Relaxed surfaces of KLaTe2 (R-3m)

Miller indices refer to the conventional cell with roughly a = 4.7 Å, c = 24.4 Å. A slab's termination, or an adsorbate's site, needn't be the most stable one. Unless it was free, the lattice is the bulk crystal's, which may come from another functional.

A (20-25) slab (14 K, 14 La and 28 Te atoms), relaxed in r2SCAN+rVV10:
56
Lattice="9.3712 0 0 -2.3428 17.5071 0 0 0 28.7399" pbc="T T F"
K -0.001 0.354 7.746
Te 2.326 2.756 8.083
Te 7.044 2.757 8.082
La 4.685 4.643 8.904
La 0 4.699 8.923
Te 2.36 6.907 9.31
Te 7.01 6.906 9.309
K -0.004 9.512 9.62
K 4.689 9.52 9.622
Te 2.342 12.136 10.024
Te 7.029 12.156 10.02
La 0.015 14.08 10.861
La 4.67 14.079 10.86
Te 7.028 16.346 11.069
Te 2.343 16.296 11.212
K 2.391 1.506 11.356
K 6.98 1.507 11.356
Te 0 4.123 12.009
Te 4.685 4.131 12.005
La 2.342 6.345 12.488
La 7.028 6.345 12.488
Te 0 8.494 13.051
Te 4.685 8.493 13.054
K 2.343 11.054 13.405
K 7.028 11.05 13.397
Te -0.015 13.668 13.964
Te 4.7 13.668 13.963
La 7.028 15.901 14.344
La 2.343 15.847 14.396
Te 2.358 0.572 14.776
Te 7.014 0.572 14.777
K 0 3.186 15.335
K 4.686 3.19 15.343
Te 2.343 5.746 15.689
Te 7.029 5.747 15.686
La 0 7.895 16.252
La 4.686 7.895 16.252
Te 2.343 10.117 16.73
Te 7.029 10.109 16.735
K -0.048 12.734 17.384
K 4.734 12.733 17.384
Te 7.028 15.451 17.528
Te 2.343 15.401 17.671
La 2.328 0.16 17.879
La 7.044 0.161 17.879
Te 0.001 2.104 18.716
Te 4.685 2.084 18.72
K 2.347 4.728 19.12
K 7.025 4.72 19.118
Te -0.017 7.333 19.43
Te 4.704 7.334 19.431
La 2.343 9.541 19.817
La 7.029 9.597 19.836
Te 0.017 11.484 20.657
Te 4.67 11.483 20.658
K 2.344 13.886 20.994

A (2 1 -3 10) slab (8 K, 8 La and 16 Te atoms), relaxed in r2SCAN+rVV10:
32
Lattice="9.7192 0 0 -2.2589 12.1894 0 0 0 25.7531" pbc="T T F"
Te 4.679 1.088 7.813
K 7.311 3.256 8.381
La 2.826 3.356 8.606
Te 0.422 5.391 8.689
Te 4.852 5.565 9.219
K 7.521 7.744 9.464
La 2.412 7.636 9.879
Te 0.34 9.919 10.213
Te 4.759 9.809 10.326
La 2.561 12.149 10.763
K 7.428 12.072 10.92
Te 2.607 2.29 11.5
Te 7.089 2.155 11.724
K -0.044 4.482 12.163
La 4.931 4.457 12.317
Te 2.617 6.721 12.866
Te 7.102 6.787 12.888
La 4.788 9.051 13.436
K 0.044 9.026 13.59
Te 2.63 11.354 14.029
Te 7.112 11.219 14.253
K 2.291 1.436 14.834
La 7.158 1.36 14.99
Te 4.961 3.699 15.427
Te -0.34 3.59 15.54
La 7.307 5.872 15.874
K 2.198 5.765 16.289
Te 4.867 7.944 16.534
Te -0.422 8.117 17.064
La 6.893 10.152 17.147
K 2.408 10.252 17.372
Te 7.299 0.231 17.94

A (21-34) slab (7 K, 7 La and 14 Te atoms), relaxed in r2SCAN+rVV10:
28
Lattice="8.5152 0 0 2.5783 12.1258 0 0 0 24.6769" pbc="T T F"
Te 3.151 8.331 7.724
K 9.838 11.535 7.842
Te 5.45 2.607 7.874
La 4.42 5.521 8.164
K 8.495 3.594 9.24
Te 1.648 0.5 9.323
Te 6.867 6.806 9.482
La 5.313 9.705 9.582
La 4.21 1.755 10.688
Te 2.961 4.805 10.811
K 9.851 7.933 10.775
Te 8.024 10.909 10.861
K 0 0 12.338
Te 6.832 3.102 12.25
La 5.547 6.063 12.338
Te 4.261 9.024 12.427
Te 3.069 1.217 13.815
K 1.243 4.193 13.902
Te 8.132 7.321 13.866
La 6.884 10.371 13.989
La 5.781 2.421 15.095
Te 4.227 5.32 15.195
K 2.598 8.531 15.437
Te 9.445 11.626 15.354
La 6.674 6.605 16.513
K 1.255 0.591 16.835
Te 5.643 9.518 16.802
Te 7.942 3.795 16.953

A (12-38) slab (8 K, 8 La and 16 Te atoms), relaxed in r2SCAN+rVV10:
32
Lattice="9.7192 0 0 -4.5178 11.5444 0 0 0 27.7398" pbc="T T F"
Te 5.846 5.907 7.84
K 3.109 3.924 8.93
Te 3.254 9.745 9.225
La 7.61 3.971 9.41
Te 0.311 2.162 10.184
La 5.239 7.695 10.327
K 0.703 7.955 10.537
Te 5.501 2.146 10.669
La 7.891 0.136 11.648
Te -2.002 5.978 11.774
K 2.859 0.357 11.892
Te 3.224 5.905 11.936
Te 5.588 9.681 12.937
K 0.61 3.995 13.157
La 5.553 4.018 13.313
Te 1.05 10.008 13.299
Te 7.778 2.005 14.441
La 3.274 7.995 14.427
K -1.501 8.017 14.583
Te 3.24 2.331 14.803
K 0.767 0.111 15.848
Te 5.604 6.108 15.803
Te 1.11 6.035 15.966
La 5.454 0.333 16.092
Te 3.327 9.867 17.07
K 8.125 4.058 17.203
La 3.588 4.317 17.413
Te -1.203 9.851 17.556
La 1.218 8.042 18.33
Te 5.574 2.268 18.515
K 5.718 8.089 18.81
Te 2.982 6.106 19.9

A (31-45) slab (20 K, 20 La and 40 Te atoms), relaxed in r2SCAN+rVV10:
80
Lattice="16.8941 0 0 -3.8986 16.5781 0 0 0 26.6025" pbc="T T F"
Te 12.231 5.584 7.84
K 12.726 16.322 7.824
Te 10.299 13.973 7.934
Te 7.254 2.144 8.644
Te 5.319 10.452 8.643
La 9.891 3.789 8.671
La 7.912 12.12 8.682
K 2.66 8.012 8.872
K 0.805 16.318 8.947
Te 0.045 5.606 9.058
Te -1.964 14.012 9.085
La 14.29 4.035 9.574
La 12.347 12.249 9.637
Te 11.855 1.811 9.931
K 7.137 7.753 9.899
Te 9.872 10.116 9.884
K 5.191 16.06 9.93
Te 4.522 5.452 10.262
Te 2.571 13.731 10.267
Te 16.265 1.669 10.742
La 1.923 3.77 10.759
K 11.836 7.496 10.814
Te 14.332 10.027 10.813
La -0.039 12.071 10.759
K 9.796 15.766 11.019
Te 9.133 5.177 11.352
Te 7.152 13.464 11.369
La 6.426 3.27 11.515
La 4.468 11.544 11.523
Te 3.827 1.415 11.941
Te 1.855 9.724 11.932
K -0.644 7.325 12.078
K -2.593 15.62 12.186
Te 13.624 4.974 12.505
Te 11.666 13.259 12.537
La 11.051 3.012 12.838
La 9.088 11.283 12.824
Te 8.496 1.059 12.958
Te 6.526 9.329 12.95
K 3.882 7.015 13.292
K 1.966 15.306 13.311
Te 1.25 4.683 13.644
Te -0.678 12.991 13.652
La 15.59 2.73 13.765
La 13.654 11.037 13.779
Te 13.017 0.768 14.097
Te 11.076 9.062 14.065
K 8.441 6.701 14.416
K 6.492 14.995 14.525
Te 5.919 4.327 14.661
Te 3.993 12.596 14.67
La 3.321 2.473 15.087
La 1.38 10.776 15.08
Te -1.304 8.856 15.233
Te 0.614 0.565 15.251
K 12.946 6.555 15.584
La 7.824 1.972 15.844
La 5.887 10.25 15.844
Te 8.41 12.293 15.789
K 10.906 14.825 15.789
Te 10.376 4.073 15.86
Te 5.225 0.29 16.341
Te 3.277 8.59 16.335
Te 14.786 3.931 16.671
K 0.657 6.261 16.673
Te 12.87 12.205 16.718
K -1.289 14.567 16.704
La 12.35 1.707 17.028
La 10.395 10.071 16.966
Te 9.702 0.136 17.545
Te 7.812 8.309 17.517
K 5.043 6.002 17.655
K 3.188 14.308 17.73
La -0.144 1.953 17.931
La -2.064 10.2 17.92
Te 2.492 3.598 17.959
Te 0.529 11.869 17.96
Te 12.443 8.347 18.669
Te 14.41 0.158 18.762
K 10.016 5.998 18.779

A (01-12) slab (4 K, 4 La and 8 Te atoms), relaxed in r2SCAN+rVV10:
16
Lattice="4.6856 0 0 0 8.5152 0 0 0 30.88" pbc="T T F"
Te 0 0.433 7.903
K 0 6.008 9.632
La 2.343 1.367 9.662
Te 0 2.944 11.435
Te 2.343 7.529 11.758
La 0 0.436 13.519
K 2.343 4.573 13.512
Te 2.343 1.634 15.384
Te 0 6.372 15.496
K 0 3.433 17.368
La 2.343 7.57 17.361
Te 0 0.477 19.122
Te 2.343 5.062 19.445
K 2.343 1.998 21.248
La 0 6.639 21.218
Te 2.343 7.574 22.977
